Relaxed structures: Fm-3m Cs2ZrCl6(110) on F-43m GaSb(110)

1 cell of Cs2ZrCl6(110) on 3 of GaSb(110), with [1-10] along [1-1-2]; the film is strained by +2.6% and +2.6% in the plane and −1.2% along its normal. The learned potential PET-MAD placed the film on the substrate, for up to three pairs of terminations. DFT then relaxed up to 6 Å on each side of the interface, with the rest of the substrate held and the rest of the film rigid, and the same atoms of each slab alone.

The interface (30 Cl, 10 Cs, 33 Ga, 33 Sb and 5 Zr atoms), relaxed in r2SCAN+rVV10:
111
Lattice="4.3202 6.1097 0 -8.6404 6.1097 0 0 0 56" pbc="T T F"
Sb -2.166 1.736 6.687
Sb -6.486 7.846 6.687
Sb -2.166 7.846 6.687
Ga -0.007 0.458 7.467
Ga -4.328 6.568 7.467
Ga -0.007 6.568 7.467
Ga -2.155 3.026 9.024
Ga -6.476 9.136 9.024
Ga -2.156 9.136 9.024
Sb -4.317 4.568 9.152
Sb 0.003 4.568 9.152
Sb -4.317 10.677 9.152
Ga 0.003 0.015 11.295
Sb -2.157 1.552 11.259
Ga -4.317 6.124 11.295
Ga 0.003 6.124 11.295
Sb -6.477 7.662 11.259
Sb -2.157 7.662 11.259
Ga -2.16 3.055 13.441
Ga 2.16 3.055 13.441
Sb -4.32 4.582 13.441
Sb 0 4.582 13.441
Ga -2.16 9.165 13.441
Sb -4.32 10.692 13.441
Ga 0 0 15.601
Sb -2.16 1.527 15.601
Ga -4.32 6.11 15.601
Ga 0 6.11 15.601
Sb -6.48 7.637 15.601
Sb -2.16 7.637 15.601
Ga -2.16 3.055 17.761
Ga 2.16 3.055 17.761
Sb -4.32 4.582 17.761
Sb 0 4.582 17.761
Ga -2.16 9.165 17.761
Sb -4.32 10.692 17.761
Ga 0 0 19.921
Sb -2.16 1.527 19.921
Ga -4.32 6.11 19.921
Ga 0 6.11 19.921
Sb -6.48 7.637 19.921
Sb -2.16 7.637 19.921
Ga -2.16 3.055 22.081
Ga 2.16 3.055 22.081
Sb -4.32 4.582 22.081
Sb 0 4.582 22.081
Ga -2.16 9.165 22.081
Sb -4.32 10.692 22.081
Ga -0.01 0.013 24.218
Ga -4.325 6.116 24.227
Ga 0.002 6.113 24.231
Sb -2.159 7.644 24.245
Sb -2.163 1.551 24.266
Sb -6.487 7.658 24.275
Sb -4.328 10.649 26.347
Sb -4.33 4.545 26.368
Sb -0.011 4.583 26.405
Ga -2.172 9.114 26.448
Ga -2.155 3.024 26.485
Ga 2.137 3.024 26.5
Ga -0.002 0.417 28.031
Ga -4.327 6.547 28.046
Ga -0.029 6.578 28.119
Sb -2.134 1.721 28.817
Sb -6.495 7.812 28.835
Sb -2.209 7.889 28.8
Cl -2.09 5.178 31.46
Cl -0.033 8.175 31.669
Cs -1.219 2.138 33.217
Cl 0.926 5.185 33.226
Zr -1.107 6.602 33.203
Cl -3.152 8.005 33.234
Cs -5.284 4.998 33.301
Cl -2.129 5.137 34.959
Cl -6.589 8.028 35.016
Cl -4.272 11.297 35.008
Cl -0.144 7.985 35.057
Cl -0.985 1.929 36.79
Cs 1.062 5.059 36.79
Cl -5.579 5.176 36.812
Zr -7.604 6.611 36.782
Cs -3.306 8.149 36.787
Cl -6.585 8.046 38.523
Cl -4.303 11.285 38.523
Cl -2.147 5.177 38.646
Cl -0.101 8.041 38.644
Cs -1.144 2.043 40.388
Cs -5.429 5.067 40.386
Cl 0.9 5.18 40.388
Zr -1.126 6.612 40.387
Cl -3.154 8.038 40.386
Cl -2.143 5.176 42.129
Cl -0.105 8.046 42.128
Cl -6.581 8.041 42.249
Cl -4.307 11.287 42.252
Cl -0.985 1.937 43.966
Cs 1.041 5.078 44.006
Cl -5.587 5.173 43.966
Zr -7.604 6.612 43.986
Cs -3.288 8.143 44.007
Cl -2.125 5.192 45.833
Cl -6.602 8.022 45.762
Cl -0.131 8.002 45.83
Cl -4.283 11.308 45.763
Cs -1.296 2.147 47.497
Cs -5.272 4.952 47.488
Cl 0.891 5.163 47.583
Cl -3.153 8.029 47.584
Zr -1.129 6.6 47.658
Cl -2.173 5.121 49.302
Cl -0.082 8.077 49.3

The strained slab of Fm-3m Cs2ZrCl6(110) alone (30 Cl, 10 Cs and 5 Zr atoms), relaxed in r2SCAN+rVV10:
45
Lattice="4.3202 6.1097 0 -8.6404 6.1097 0 0 0 32" pbc="T T F"
Cl -2.177 5.118 7.101
Cl -0.085 8.086 7.103
Zr -1.129 6.6 8.735
Cl 0.895 5.171 8.826
Cl -3.155 8.027 8.832
Cs -1.303 2.145 8.911
Cs -5.272 4.952 8.923
Cl -2.124 5.186 10.569
Cl -6.605 8.027 10.628
Cl -0.131 8.011 10.569
Cl -4.288 11.302 10.631
Cl -0.991 1.935 12.42
Cs 1.045 5.077 12.392
Cl -5.583 5.178 12.424
Zr -7.607 6.612 12.405
Cs -3.296 8.141 12.39
Cl -6.588 8.049 14.141
Cl -4.305 11.288 14.142
Cl -2.149 5.18 14.265
Cl -0.103 8.043 14.262
Cs -1.146 2.046 16.006
Cs -5.431 5.07 16.005
Cl 0.898 5.182 16.006
Zr -1.128 6.614 16.005
Cl -3.156 8.04 16.005
Cl -2.145 5.178 17.747
Cl -0.107 8.049 17.747
Cl -6.583 8.043 17.867
Cl -4.309 11.289 17.87
Cl -0.987 1.939 19.585
Cs 1.039 5.081 19.624
Cl -5.589 5.176 19.585
Zr -7.606 6.614 19.605
Cs -3.29 8.146 19.625
Cl -6.604 8.025 21.381
Cl -0.133 8.004 21.448
Cl -4.285 11.31 21.381
Cl -2.127 5.194 21.451
Cs -1.298 2.149 23.116
Cs -5.274 4.955 23.106
Cl 0.889 5.165 23.201
Cl -3.155 8.031 23.203
Zr -1.131 6.602 23.277
Cl -2.175 5.123 24.92
Cl -0.084 8.079 24.918
